Relaxed point defects in Cu2WO4 (P-1)

Each is one defect in a periodic cell, named by the atoms that it adds and removes. Nearby atoms may have rearranged, and its site needn't be the most stable one. Unless it was free, the lattice is the bulk crystal's, which may come from another functional.

Cu in place of one O atom (Cu25O47W12, charge -3), loosely relaxed in r2SCAN:
84
Lattice="-6.2217 7.9201 -0.0432 -4.7651 -5.0426 -7.5577 -6.5967 -2.7615 7.6151" pbc="T T T"
W -7.201 -2.751 -5.976
O -9.506 0.887 -5.619
O -8.251 -1.583 -5.195
Cu -4.153 -3.711 -5.06
O -12.714 1.653 -4.849
O -6.05 -3.331 -4.603
Cu -9.992 -0.52 -4.515
Cu -5.295 0.643 -4.097
Cu -11.423 1.541 -3.608
Cu -4.993 -2.109 -3.322
O -10.627 -1.45 -3.006
O -9.607 4.477 -3.04
Cu -6.658 -4.094 -2.892
Cu -7.433 3.993 -2.832
O -8.544 -3.273 -2.68
O -4.218 1.306 -2.615
Cu -12.294 -0.822 -2.539
Cu -6.424 -0.66 -2.44
O -10.111 1.596 -2.382
O -9.733 -6.263 -2.338
O -8.305 -0.483 -2.292
O -2.41 -0.732 -2.179
O -14.04 -0.372 -2.142
O -7.407 2.133 -2.104
O -13.272 2.278 -1.893
W -9.444 -2.13 -1.707
W -3.212 -2.45 -1.49
W -2.946 0.971 -1.426
W -8.696 1.145 -1.401
W -14.606 1.268 -1.279
O -10.652 -3.195 -0.876
Cu -6.165 -2.485 -0.891
O -5.091 4.711 -0.858
Cu -6.977 4.863 -0.716
O -10.667 4.601 -0.54
O -9.91 -0.424 -0.376
Cu -12.3 -2.607 -0.273
O -4.017 -0.52 -0.303
O -15.812 -0.298 -0.324
O -8.08 -2.193 -0.199
O -3.605 2.215 -0.109
O -14.053 -2.079 0.02
Cu -5.789 0.014 -0.034
Cu -11.672 0.068 0.037
O -9.273 2.293 0.073
Cu -11.345 -7.663 0.161
O -8.92 -5.494 0.224
O -8.391 5.786 0.221
O -7.56 0.515 0.31
Cu -5.329 2.755 0.257
O -1.793 0.538 0.432
O -13.444 0.575 0.408
Cu -11.038 2.751 0.36
Cu -10.725 -4.997 0.514
O -12.535 -4.517 0.771
O -12.65 3.293 0.978
O -6.93 3.301 0.972
W -8.664 -1.046 1.263
W -14.695 -0.939 1.447
W -2.976 -0.998 1.505
W -13.86 2.252 1.792
W -8.219 2.281 1.756
O -10.037 -1.966 1.915
O -4.325 -2.007 2.075
O -9.336 0.595 2.144
O -3.657 0.692 2.149
O -15.219 0.727 2.216
O -7.358 -1.4 2.428
O -13.37 -1.383 2.539
Cu -10.321 -3.764 2.637
Cu -11.118 0.932 2.573
Cu -5.391 1.049 2.613
O -9.162 3.447 2.644
O -8.441 -4.429 2.813
O -12.826 1.427 3.105
O -7.083 1.592 3.079
Cu -11.02 4.535 3.15
Cu -6.181 -1.272 3.839
Cu -7.783 0.642 4.557
O -11.669 3.596 4.618
Cu -13.531 3.73 4.916
O -9.448 1.846 5.071
O -8.14 -0.853 5.599
W -10.473 2.988 5.932

Cu in place of one O atom (Cu25O47W12, charge +2, atomic moments summing to 0.8 μB), loosely relaxed in r2SCAN:
84
Lattice="-6.2217 7.9201 -0.0432 -4.7651 -5.0426 -7.5577 -6.5967 -2.7615 7.6151" pbc="T T T"
W -7.053 -2.738 -5.811
O -9.424 0.732 -5.722
Cu -10.431 3.788 -5.057
O -12.66 1.407 -4.996
O -7.931 -1.579 -4.864
O -5.905 -3.539 -4.575
Cu -9.888 -0.548 -4.482
Cu -11.329 1.479 -3.721
O -4.638 -1.629 -3.076
Cu -6.857 3.38 -3.075
Cu -6.557 -4.373 -3.02
O -10.498 -1.472 -2.982
O -8.38 -3.332 -2.57
Cu -6.345 -1.043 -2.623
Cu -12.233 -0.939 -2.55
O -8.716 4.439 -2.638
O -9.934 1.507 -2.528
O -4.309 1.439 -2.331
O -8.087 -0.573 -2.155
O -14.01 -0.481 -2.21
O -2.432 -0.558 -2.11
O -13.188 2.164 -1.893
W -3.513 -2.346 -1.772
O -7.207 2.02 -1.841
W -9.364 -2.198 -1.678
W -8.676 1.077 -1.361
W -14.557 1.161 -1.37
W -2.801 1.16 -1.353
O -4.797 -3.377 -1.032
O -5.266 4.707 -0.983
O -10.652 -3.227 -0.928
Cu -5.66 0.745 -0.898
Cu -6.449 -2.831 -0.384
Cu -12.347 -2.696 -0.417
O -15.806 -0.369 -0.395
O -9.884 -0.418 -0.371
Cu -6.933 5.277 -0.361
O -14.106 -2.185 -0.112
O -8.747 5.754 -0.079
O -8.183 -2.224 -0.039
Cu -11.679 0.065 -0.006
O -9.332 2.281 0.007
O -8.963 -5.596 0.113
O -3.419 2.35 0.074
O -1.84 0.429 0.337
Cu -10.724 -5.091 0.385
O -13.468 0.519 0.371
O -7.569 0.544 0.41
Cu -11.098 2.743 0.351
Cu -5.171 2.943 0.354
Cu -5.751 -0.778 0.921
O -6.899 3.378 0.892
O -12.357 -4.514 1.013
O -12.745 3.322 0.964
W -14.659 -1.026 1.347
W -8.805 -0.994 1.367
W -2.932 -1.009 1.466
W -8.13 2.285 1.645
W -14.017 2.26 1.717
O -4.417 -1.936 1.93
O -10.105 -2.02 1.986
O -15.264 0.613 2.17
O -9.396 0.629 2.184
O -3.528 0.654 2.207
O -7.379 -1.341 2.424
O -13.333 -1.423 2.46
O -9.2 3.409 2.463
Cu -11.162 1.024 2.6
Cu -5.282 1.125 2.612
O -8.778 -4.533 2.665
Cu -10.903 4.38 2.931
O -12.882 1.56 3.031
O -7.012 1.658 3.007
Cu -10.571 -3.44 3.061
Cu -12.022 -1.406 3.772
Cu -6.193 -1.285 3.839
O -11.727 3.723 4.531
Cu -7.833 0.989 4.579
O -9.645 1.835 4.936
Cu -7.229 -3.697 5.078
O -4.887 -1.286 5.116
O -8.14 -0.593 5.568
W -10.605 2.992 5.839
Cu -6.614 -2.782 7.58

Cu in place of one O atom (Cu25O47W12, charge -2, atomic moments summing to 0.9 μB), loosely relaxed in r2SCAN:
84
Lattice="-6.2217 7.9201 -0.0432 -4.7651 -5.0426 -7.5577 -6.5967 -2.7615 7.6151" pbc="T T T"
W -7.076 -2.743 -5.872
O -9.464 0.746 -5.732
O -12.7 1.509 -5.062
O -8.021 -1.579 -4.976
Cu -10.437 3.842 -4.911
O -5.961 -3.454 -4.563
Cu -9.874 -0.63 -4.542
Cu -11.366 1.379 -3.823
Cu -5.549 1.422 -3.74
Cu -6.459 -4.379 -2.977
O -4.558 -1.573 -3.013
O -10.465 -1.538 -3
Cu -7.83 4.113 -2.816
Cu -12.189 -0.979 -2.553
O -8.288 -3.367 -2.525
Cu -6.251 -0.997 -2.513
O -10.067 1.37 -2.503
O -4.196 1.536 -2.5
Cu -10.075 3.319 -2.525
O -8.057 -0.628 -2.213
O -13.972 -0.502 -2.203
O -2.323 -0.504 -2.169
O -7.311 2.13 -2.143
O -13.165 2.118 -1.893
W -3.353 -2.279 -1.754
W -9.271 -2.187 -1.693
W -14.551 1.137 -1.374
W -8.54 1.102 -1.393
W -2.876 1.128 -1.367
O -10.569 -3.205 -0.906
O -5.168 4.673 -0.943
O -4.643 -3.255 -0.828
Cu -7.02 5.001 -0.704
Cu -12.285 -2.696 -0.432
O -9.861 -0.467 -0.385
O -15.797 -0.388 -0.418
Cu -6.313 -2.607 -0.342
O -4.076 -0.282 -0.312
O -14.046 -2.194 -0.067
O -8.109 -2.206 0.006
Cu -11.658 0.028 -0.038
Cu -5.833 0.136 0.032
O -9.351 2.277 -0.01
O -3.474 2.371 0.045
O -8.633 5.768 -0.024
Cu -11.333 -7.742 0.062
O -8.954 -5.613 0.097
Cu -11.124 2.714 0.295
Cu -10.711 -5.085 0.402
O -13.453 0.496 0.373
O -1.753 0.537 0.395
O -7.608 0.554 0.407
Cu -5.239 2.883 0.373
O -6.961 3.36 0.894
O -12.366 -4.494 0.978
O -12.739 3.249 0.976
W -14.677 -1.039 1.346
W -8.84 -1.02 1.373
W -3.025 -0.974 1.392
W -14.015 2.221 1.739
W -8.241 2.316 1.651
O -10.17 -2.055 1.916
O -4.391 -1.968 1.962
O -15.312 0.618 2.105
O -9.474 0.64 2.142
O -3.592 0.707 2.193
O -13.4 -1.394 2.526
O -7.526 -1.332 2.542
Cu -5.369 1.132 2.536
O -9.266 3.437 2.508
Cu -11.262 0.979 2.608
O -8.754 -4.518 2.655
O -7.101 1.645 2.986
Cu -11.047 4.528 3.039
Cu -10.632 -3.394 3.09
O -13.005 1.461 3.097
Cu -6.198 -1.27 3.817
Cu -7.711 0.774 4.544
O -11.695 3.582 4.529
O -9.541 1.782 4.948
Cu -13.542 3.757 4.907
O -4.867 -1.317 5.087
O -8.093 -0.633 5.701
W -10.523 2.928 5.837

Cu in place of one W atom (Cu25O48W11, charge -5), loosely relaxed in r2SCAN:
84
Lattice="-6.2217 7.9201 -0.0432 -4.7651 -5.0426 -7.5577 -6.5967 -2.7615 7.6151" pbc="T T T"
W -7.166 -2.788 -5.736
O -9.49 0.766 -5.701
O -12.837 1.561 -4.933
O -8.011 -1.578 -4.778
Cu -10.421 3.909 -4.791
O -5.991 -3.589 -4.529
Cu -9.919 -0.598 -4.522
Cu -5.569 1.35 -3.689
Cu -11.467 1.501 -3.735
O -4.657 -1.53 -3.06
Cu -6.964 3.389 -3.084
O -10.535 -1.523 -2.994
Cu -6.112 -4.086 -2.673
Cu -6.317 -1.018 -2.584
Cu -12.243 -0.928 -2.571
O -7.936 4.959 -2.598
O -8.475 -3.429 -2.54
O -10.072 1.389 -2.539
O -4.243 1.7 -2.388
Cu -9.752 4.936 -2.258
O -8.134 -0.617 -2.157
O -14.012 -0.476 -2.2
O -7.371 1.966 -1.999
O -13.202 2.109 -1.952
W -9.369 -2.221 -1.678
W -8.761 1.036 -1.372
W -14.58 1.177 -1.379
W -2.884 1.166 -1.336
O -4.981 -3.62 -1.155
O -5.224 4.705 -0.991
O -10.663 -3.178 -0.853
Cu -7.049 5.083 -0.837
Cu -6.34 -2.542 -0.538
O -15.837 -0.36 -0.404
O -9.964 -0.449 -0.365
Cu -12.396 -2.869 -0.262
O -4.029 -0.147 -0.265
O -14.121 -2.181 -0.063
O -8.153 -2.223 -0.055
Cu -11.741 0.017 0.007
Cu -5.836 0.117 -0.002
O -9.337 2.297 0.02
Cu -11.367 -7.74 0.08
O -8.979 -5.557 0.104
O -8.502 5.721 0.145
O -3.465 2.48 0.19
Cu -11.122 2.843 0.178
O -13.518 0.51 0.354
O -7.648 0.48 0.371
O -1.759 0.538 0.438
Cu -10.745 -5.144 0.538
Cu -5.231 2.903 0.456
O -12.724 3.249 0.988
O -6.947 3.269 0.962
O -12.382 -4.547 1.135
W -14.726 -0.996 1.344
W -3.019 -1.042 1.309
W -8.805 -1.055 1.354
W -14.047 2.284 1.718
W -8.264 2.273 1.693
O -4.485 -1.969 1.836
O -10.134 -2.079 1.926
O -9.427 0.591 2.169
O -15.315 0.662 2.186
O -3.612 0.712 2.238
O -13.403 -1.365 2.481
O -7.504 -1.403 2.511
Cu -11.193 0.952 2.524
Cu -5.383 1.053 2.58
O -9.217 3.436 2.577
O -8.652 -4.387 2.654
O -12.883 1.474 2.942
O -7.112 1.564 3.023
Cu -11.129 4.588 2.976
Cu -10.702 -3.308 3.163
Cu -6.279 -1.338 3.873
O -11.694 3.635 4.486
Cu -7.697 0.701 4.574
Cu -7.341 -3.929 4.707
O -9.6 1.82 4.914
O -4.92 -1.295 5.105
O -8.736 -2.834 5.244
W -10.567 2.959 5.817
O -8.149 -0.359 5.99

Cu in place of one W atom (Cu25O48W11, charge -4, atomic moments summing to 1 μB), loosely relaxed in r2SCAN:
84
Lattice="-6.2217 7.9201 -0.0432 -4.7651 -5.0426 -7.5577 -6.5967 -2.7615 7.6151" pbc="T T T"
Cu -4.78 -5.009 -7.512
W -7.168 -2.794 -5.735
O -9.465 0.756 -5.693
O -12.852 1.553 -4.909
Cu -10.441 3.862 -4.948
O -8 -1.585 -4.774
O -5.966 -3.6 -4.541
Cu -9.914 -0.603 -4.52
Cu -5.509 1.395 -3.747
Cu -11.478 1.495 -3.716
O -4.699 -1.502 -3.106
Cu -6.944 3.42 -3.094
O -10.535 -1.522 -2.994
Cu -6.141 -4.087 -2.675
Cu -6.355 -1.013 -2.594
Cu -12.241 -0.929 -2.554
O -8.457 -3.41 -2.535
O -10.072 1.422 -2.532
O -7.957 4.948 -2.478
O -4.251 1.653 -2.391
Cu -3.542 -2.74 -2.251
O -8.144 -0.593 -2.163
O -14.015 -0.482 -2.195
O -7.393 2.026 -1.977
O -13.214 2.127 -1.937
W -9.376 -2.221 -1.678
W -8.754 1.057 -1.379
W -14.58 1.17 -1.378
W -2.887 1.136 -1.331
O -4.932 -3.534 -1.22
O -5.219 4.687 -0.979
O -10.656 -3.195 -0.861
Cu -7.017 5.115 -0.727
Cu -6.333 -2.536 -0.548
O -15.833 -0.373 -0.388
O -9.95 -0.447 -0.376
Cu -12.388 -2.876 -0.268
O -4.043 -0.174 -0.254
O -14.11 -2.185 -0.06
O -8.141 -2.214 -0.065
Cu -11.732 0.011 -0.004
Cu -5.839 0.122 0.008
O -9.366 2.275 0.024
O -8.983 -5.569 0.109
Cu -11.118 2.937 0.123
O -3.47 2.457 0.191
O -8.533 5.693 0.178
O -13.506 0.506 0.356
O -7.646 0.495 0.369
O -1.774 0.515 0.439
Cu -5.243 2.877 0.432
Cu -10.759 -5.158 0.504
O -12.732 3.273 0.952
O -6.956 3.265 0.951
O -12.39 -4.558 1.119
W -8.792 -1.054 1.347
W -3.038 -1.054 1.337
W -14.708 -1.007 1.352
W -14.028 2.289 1.7
W -8.254 2.264 1.694
O -10.122 -2.089 1.896
O -4.512 -1.963 1.864
O -9.431 0.588 2.155
O -15.293 0.652 2.189
O -3.616 0.712 2.251
O -13.387 -1.379 2.49
O -7.504 -1.386 2.517
Cu -11.19 0.937 2.53
Cu -5.39 1.054 2.593
O -9.244 3.413 2.554
O -8.633 -4.433 2.705
O -12.873 1.487 2.934
O -7.124 1.569 3.037
Cu -11.119 4.572 2.992
Cu -10.674 -3.332 3.106
Cu -6.267 -1.338 3.867
O -11.69 3.616 4.497
Cu -7.707 0.695 4.589
Cu -13.541 3.971 4.722
O -9.598 1.813 4.924
O -4.927 -1.304 5.117
O -8.759 -2.888 5.261
W -10.565 2.947 5.828
O -8.161 -0.396 5.981

W in place of one O atom (Cu24O47W13, charge +2), loosely relaxed in r2SCAN:
84
Lattice="-6.2217 7.9201 -0.0432 -4.7651 -5.0426 -7.5577 -6.5967 -2.7615 7.6151" pbc="T T T"
Cu -4.778 -4.985 -7.513
W -7.274 -2.717 -5.99
O -9.524 0.83 -5.63
Cu -4.201 -3.852 -5.058
O -12.724 1.515 -5.088
O -8.123 -1.59 -4.98
O -5.967 -3.425 -4.486
Cu -9.961 -0.544 -4.468
Cu -11.422 1.465 -3.783
Cu -6.927 -4.534 -3.185
Cu -6.78 3.264 -3.154
O -10.633 -1.525 -3.012
W -5.342 -2.432 -2.916
O -8.506 4.382 -2.755
O -8.511 -3.308 -2.604
Cu -12.299 -0.904 -2.549
Cu -6.525 -0.505 -2.459
O -10.139 1.608 -2.465
O -8.405 -0.501 -2.207
O -14.041 -0.475 -2.12
W -3.05 -2.204 -1.944
O -7.378 1.993 -1.927
O -13.287 2.129 -1.88
W -9.483 -2.179 -1.682
W -2.851 1.125 -1.406
W -8.834 1.137 -1.346
W -14.671 1.162 -1.319
O -4.744 -3.013 -1.178
O -5.172 4.649 -0.987
O -10.716 -3.232 -0.865
Cu -6.417 -2.654 -0.359
O -4.03 -0.297 -0.404
Cu -12.358 -2.622 -0.291
O -9.996 -0.448 -0.315
O -15.841 -0.347 -0.33
Cu -6.787 5.232 -0.302
O -8.235 -2.203 -0.082
O -8.568 5.696 -0.089
O -14.123 -2.14 0.005
Cu -11.759 0.04 0.042
Cu -5.839 0.119 -0.018
O -3.54 2.398 -0.043
O -8.999 -5.542 0.145
O -9.41 2.289 0.088
Cu -5.335 2.805 0.215
O -7.653 0.508 0.372
O -13.514 0.577 0.415
O -1.779 0.554 0.406
Cu -10.752 -4.984 0.455
Cu -11.158 2.682 0.461
O -12.761 3.472 0.841
O -6.962 3.321 0.92
O -12.452 -4.542 1.04
W -3.01 -1.022 1.303
W -8.866 -1.091 1.405
W -14.757 -0.944 1.423
W -8.173 2.228 1.702
W -13.917 2.319 1.668
O -4.382 -2.005 1.856
O -10.147 -2.139 2.073
O -9.401 0.558 2.213
O -15.277 0.727 2.2
O -3.546 0.675 2.196
O -7.475 -1.44 2.449
O -13.421 -1.373 2.518
Cu -11.154 0.981 2.602
Cu -5.321 1.033 2.592
O -9.188 3.345 2.585
O -8.622 -4.457 2.654
O -12.845 1.578 2.994
O -7.035 1.554 3.012
Cu -10.91 4.478 2.966
Cu -10.403 -3.77 3.308
Cu -11.954 -1.583 3.648
Cu -6.2 -1.362 3.767
Cu -7.661 0.699 4.549
O -11.538 3.58 4.508
Cu -13.188 4.245 4.942
O -10.671 -1.298 4.976
O -9.477 1.745 5.029
O -4.978 -1.326 5.131
O -8.718 -3.257 5.378
O -8.059 -0.628 5.766
W -10.46 2.903 5.878

W in place of one O atom (Cu24O47W13, charge +4), loosely relaxed in r2SCAN:
84
Lattice="-6.2217 7.9201 -0.0432 -4.7651 -5.0426 -7.5577 -6.5967 -2.7615 7.6151" pbc="T T T"
W -7.241 -2.863 -5.957
O -9.518 0.889 -5.617
Cu -4.377 -3.912 -5.101
O -8.259 -1.711 -5.133
O -8.765 3.5 -5.109
O -6.117 -3.526 -4.603
Cu -9.931 -0.548 -4.528
Cu -11.384 1.558 -3.821
W -8.927 3.301 -3.202
Cu -6.716 -4.402 -3.053
O -4.683 -1.683 -3.1
O -10.543 -1.354 -2.955
Cu -6.415 3.788 -2.758
O -8.435 -3.223 -2.614
Cu -6.346 -0.974 -2.601
O -4.185 1.341 -2.615
Cu -12.257 -0.808 -2.535
O -9.999 1.868 -2.498
O -2.349 -0.774 -2.257
O -8.089 -0.391 -2.172
O -14.012 -0.46 -2.045
W -3.496 -2.482 -1.882
O -7.604 2.463 -1.924
O -13.313 2.208 -1.847
W -9.419 -2.129 -1.69
W -2.893 0.921 -1.458
W -14.658 1.199 -1.3
W -8.675 1.076 -1.151
O -5.218 4.551 -1.171
O -4.808 -3.339 -0.975
O -10.649 -3.186 -0.925
Cu -6.889 5.074 -0.495
Cu -6.403 -2.563 -0.364
O -4.093 -0.482 -0.422
O -9.968 -0.281 -0.405
O -15.819 -0.374 -0.297
Cu -12.338 -2.792 -0.248
O -8.653 5.541 -0.214
O -8.206 -2.078 -0.074
O -3.543 2.182 -0.091
O -14.119 -2.243 0.04
Cu -5.806 0.08 -0.001
Cu -6.249 7.87 -0.044
Cu -11.759 0.131 0.066
O -9.024 -5.581 0.237
O -9.337 2.328 0.194
O -1.803 0.396 0.303
Cu -5.283 2.708 0.287
O -7.569 0.575 0.357
Cu -11.056 2.966 0.447
Cu -10.804 -5.108 0.462
O -13.554 0.587 0.536
O -12.506 -4.602 0.93
O -12.757 3.533 0.947
O -6.873 3.349 0.991
W -2.997 -1.142 1.266
W -14.701 -1.027 1.354
W -8.855 -1.03 1.431
W -13.914 2.393 1.696
O -4.351 -2.145 1.822
W -8.14 2.355 1.833
O -10.201 -2.06 1.92
O -3.62 0.506 2.09
O -9.374 0.644 2.197
O -7.89 6.443 2.366
O -7.544 -1.429 2.532
Cu -11.148 1.093 2.529
O -13.458 -1.312 2.589
Cu -5.339 0.942 2.615
O -8.719 -4.491 2.692
O -9.037 3.51 2.759
Cu -10.606 -3.496 3.043
O -12.839 1.649 3.062
O -7.013 1.573 3.091
Cu -10.979 4.539 3.067
Cu -12.075 -1.4 3.744
Cu -6.261 -1.368 3.852
Cu -7.713 0.67 4.607
O -11.605 3.635 4.565
Cu -13.405 3.998 4.917
O -9.422 1.84 5.019
O -4.985 -1.325 5.179
O -8.119 -0.843 5.609
W -10.468 2.933 5.864

W in place of one O atom (Cu24O47W13, charge -2, atomic moments summing to 1.8 μB), loosely relaxed in r2SCAN:
84
Lattice="-6.2217 7.9201 -0.0432 -4.7651 -5.0426 -7.5577 -6.5967 -2.7615 7.6151" pbc="T T T"
W -7.211 -2.966 -5.882
O -9.48 0.682 -5.551
O -7.911 -1.76 -4.762
O -5.996 -3.777 -4.632
Cu -3.732 -3.426 -4.379
Cu -10.093 -0.579 -4.382
W -5.653 -1.789 -3.988
Cu -11.606 1.447 -3.683
O -10.746 -1.607 -2.967
Cu -6.749 -4.165 -2.878
Cu -7.263 3.736 -2.767
O -8.669 -3.441 -2.604
Cu -6.571 0.064 -2.58
O -8.972 4.631 -2.614
Cu -12.353 -0.861 -2.512
O -2.417 -0.525 -2.406
O -10.318 1.668 -2.402
O -8.567 -0.49 -2.29
O -9.784 -6.312 -2.229
W -3.937 -1.976 -2.105
O -14.085 -0.403 -2.084
O -7.504 1.93 -2.054
O -13.325 2.228 -1.828
W -9.497 -2.204 -1.679
Cu -6.487 -2.051 -1.466
W -2.859 1.109 -1.474
W -8.974 1.123 -1.358
W -14.646 1.237 -1.187
O -5.174 4.605 -1.071
O -4.872 -2.994 -0.875
O -10.687 -3.155 -0.724
O -4.089 -0.406 -0.58
Cu -6.858 5.138 -0.596
O -15.839 -0.4 -0.269
O -9.977 -0.408 -0.292
O -8.089 -2.15 -0.225
Cu -12.376 -2.769 -0.116
Cu -5.841 0.132 -0.139
O -8.502 5.64 -0.063
Cu -6.276 7.833 -0.082
O -14.156 -2.223 -0.009
O -3.479 2.32 -0.03
Cu -11.756 -0.093 0.089
O -9.374 2.322 0.102
Cu -10.922 3.436 0.166
O -1.808 0.428 0.332
O -7.625 0.525 0.317
Cu -5.238 2.777 0.308
O -8.876 -5.566 0.371
O -13.498 0.449 0.453
Cu -10.606 -5.085 0.93
O -6.9 3.262 0.937
O -12.402 -4.634 1.12
O -12.392 2.862 1.07
W -2.977 -1.188 1.239
W -8.608 -1.051 1.288
W -14.77 -1.03 1.463
W -8.2 2.255 1.71
O -4.394 -2.135 1.781
O -9.918 -2.071 1.944
W -13.726 2.073 1.886
O -3.667 0.517 2.047
O -9.308 0.548 2.183
O -15.227 0.595 2.326
O -13.337 -1.45 2.415
O -7.269 -1.386 2.406
Cu -5.371 0.942 2.528
O -8.031 6.447 2.503
O -9.149 3.396 2.627
O -8.137 -4.439 2.833
Cu -11.035 0.734 2.819
Cu -9.996 -3.717 3.015
O -7.034 1.558 3.003
Cu -11.034 4.54 3.041
O -12.755 1.245 3.254
Cu -11.693 -1.895 3.38
Cu -6.154 -1.337 3.879
Cu -7.658 0.697 4.543
O -11.64 3.644 4.567
Cu -7.221 -3.822 4.869
O -10.668 -1.122 4.957
O -9.456 1.851 4.984
O -8.002 -0.708 5.699
W -10.482 2.947 5.878

W in place of one O atom (Cu24O47W13, charge -4), loosely relaxed in r2SCAN:
84
Lattice="-6.2217 7.9201 -0.0432 -4.7651 -5.0426 -7.5577 -6.5967 -2.7615 7.6151" pbc="T T T"
W -7.158 -2.875 -6.019
O -9.475 0.7 -5.577
O -12.719 1.523 -5.027
O -7.801 -1.626 -4.913
O -5.98 -3.635 -4.741
Cu -3.733 -3.374 -4.486
Cu -10.125 -0.505 -4.384
W -5.666 -1.839 -3.74
Cu -11.584 1.515 -3.611
O -10.742 -1.545 -2.985
O -8.818 -3.509 -2.852
Cu -6.641 -4.134 -2.828
Cu -7.296 3.786 -2.794
O -9.043 4.518 -2.593
Cu -12.354 -0.854 -2.491
Cu -6.621 0.058 -2.48
O -2.458 -0.618 -2.387
O -8.589 -0.434 -2.331
O -10.335 1.709 -2.3
O -9.824 -6.333 -2.216
O -14.104 -0.416 -2.117
W -3.953 -2.06 -1.996
O -7.517 1.987 -1.984
O -13.365 2.22 -1.918
W -9.385 -2.223 -1.805
W -2.893 1.052 -1.513
Cu -6.553 -2.165 -1.371
W -8.968 1.132 -1.303
W -14.658 1.235 -1.201
O -5.171 4.624 -1.05
O -10.637 -3.113 -0.84
O -4.853 -2.849 -0.577
Cu -6.861 5.135 -0.584
O -4.066 -0.381 -0.525
Cu -12.339 -2.731 -0.25
O -15.839 -0.408 -0.294
O -9.955 -0.388 -0.262
O -8.138 -2.221 -0.22
Cu -5.839 0.11 -0.11
O -3.523 2.303 -0.131
Cu -6.273 7.82 -0.105
O -14.133 -2.224 -0.038
O -8.475 5.642 0.032
Cu -11.748 -0.1 0.072
O -9.354 2.322 0.181
Cu -10.877 3.428 0.212
O -8.845 -5.535 0.341
O -1.788 0.425 0.305
Cu -5.255 2.745 0.312
O -13.497 0.441 0.408
O -7.621 0.512 0.356
O -12.433 -4.647 0.767
Cu -10.596 -4.991 0.86
O -12.422 2.857 1.012
O -6.883 3.227 1.009
W -8.635 -1.083 1.295
W -2.944 -1.116 1.29
W -14.752 -1.022 1.424
W -8.18 2.21 1.776
O -9.921 -2.155 1.914
W -13.746 2.093 1.871
O -4.324 -2.036 1.958
O -3.628 0.602 2.003
O -9.306 0.505 2.24
O -15.22 0.6 2.291
O -13.311 -1.429 2.36
O -7.284 -1.431 2.4
Cu -5.312 0.97 2.609
O -9.118 3.368 2.688
O -8.119 -4.425 2.844
Cu -11.043 0.697 2.839
Cu -10.109 -3.736 2.982
O -7.011 1.513 3.066
Cu -10.983 4.552 3.106
O -12.762 1.24 3.228
Cu -11.808 -1.987 3.456
Cu -6.194 -1.365 3.894
Cu -7.675 0.657 4.6
O -11.666 3.611 4.567
Cu -13.49 3.997 4.829
O -10.656 -1.152 4.889
O -9.48 1.798 4.979
O -7.989 -0.823 5.662
W -10.472 2.935 5.865

W in place of one O atom (Cu24O47W13, charge +1, atomic moments summing to 0.9 μB), loosely relaxed in r2SCAN:
84
Lattice="-6.2217 7.9201 -0.0432 -4.7651 -5.0426 -7.5577 -6.5967 -2.7615 7.6151" pbc="T T T"
Cu -4.779 -4.982 -7.518
W -7.256 -2.71 -5.972
O -9.535 0.853 -5.641
Cu -4.209 -3.847 -5.064
O -12.725 1.546 -5.066
O -8.168 -1.577 -5.021
O -6.006 -3.439 -4.526
Cu -9.987 -0.532 -4.496
Cu -11.412 1.489 -3.768
Cu -6.973 -4.566 -3.246
Cu -6.789 3.267 -3.151
O -10.632 -1.504 -3.013
W -5.332 -2.555 -2.885
O -8.421 4.433 -2.679
O -8.541 -3.33 -2.625
Cu -12.292 -0.868 -2.542
O -10.118 1.599 -2.466
Cu -6.478 -0.556 -2.447
O -8.381 -0.524 -2.206
O -14.043 -0.462 -2.125
W -3.118 -2.189 -1.938
O -7.356 1.973 -1.93
O -13.291 2.15 -1.886
W -9.474 -2.179 -1.697
W -8.809 1.116 -1.35
W -2.858 1.121 -1.406
W -14.669 1.18 -1.313
O -4.739 -3.097 -1.146
O -5.161 4.661 -0.976
O -10.718 -3.21 -0.87
O -4.026 -0.307 -0.401
Cu -12.36 -2.611 -0.297
Cu -6.401 -2.625 -0.35
O -9.993 -0.447 -0.31
O -15.836 -0.332 -0.334
Cu -6.774 5.251 -0.304
O -8.235 -2.213 -0.086
O -8.549 5.712 -0.067
O -14.124 -2.126 0.002
Cu -11.755 0.051 0.042
Cu -5.838 0.105 -0.018
O -3.539 2.387 -0.036
O -9.393 2.287 0.079
O -8.997 -5.526 0.153
Cu -5.334 2.793 0.23
O -7.652 0.498 0.381
O -13.515 0.581 0.409
O -1.78 0.562 0.405
Cu -11.137 2.725 0.404
Cu -10.751 -4.977 0.47
O -12.751 3.451 0.846
O -6.959 3.31 0.93
O -12.453 -4.518 1.036
W -3 -1.024 1.302
W -8.877 -1.111 1.402
W -14.757 -0.928 1.425
W -8.181 2.224 1.702
W -13.924 2.327 1.687
O -4.381 -2.003 1.851
O -10.146 -2.161 2.075
O -9.401 0.546 2.211
O -15.276 0.742 2.209
O -3.565 0.678 2.179
O -7.479 -1.443 2.448
O -13.421 -1.373 2.517
Cu -11.153 0.968 2.586
Cu -5.34 1.014 2.582
O -9.197 3.343 2.581
O -8.595 -4.425 2.673
O -12.838 1.569 2.989
O -7.043 1.551 3.016
Cu -10.922 4.488 2.967
Cu -10.414 -3.827 3.31
Cu -11.953 -1.611 3.649
Cu -6.202 -1.359 3.766
O -11.545 3.591 4.511
Cu -7.662 0.694 4.55
Cu -13.198 4.256 4.944
O -10.683 -1.291 4.983
O -9.481 1.747 5.021
O -4.978 -1.316 5.133
O -8.737 -3.242 5.371
O -8.065 -0.621 5.775
W -10.457 2.908 5.872
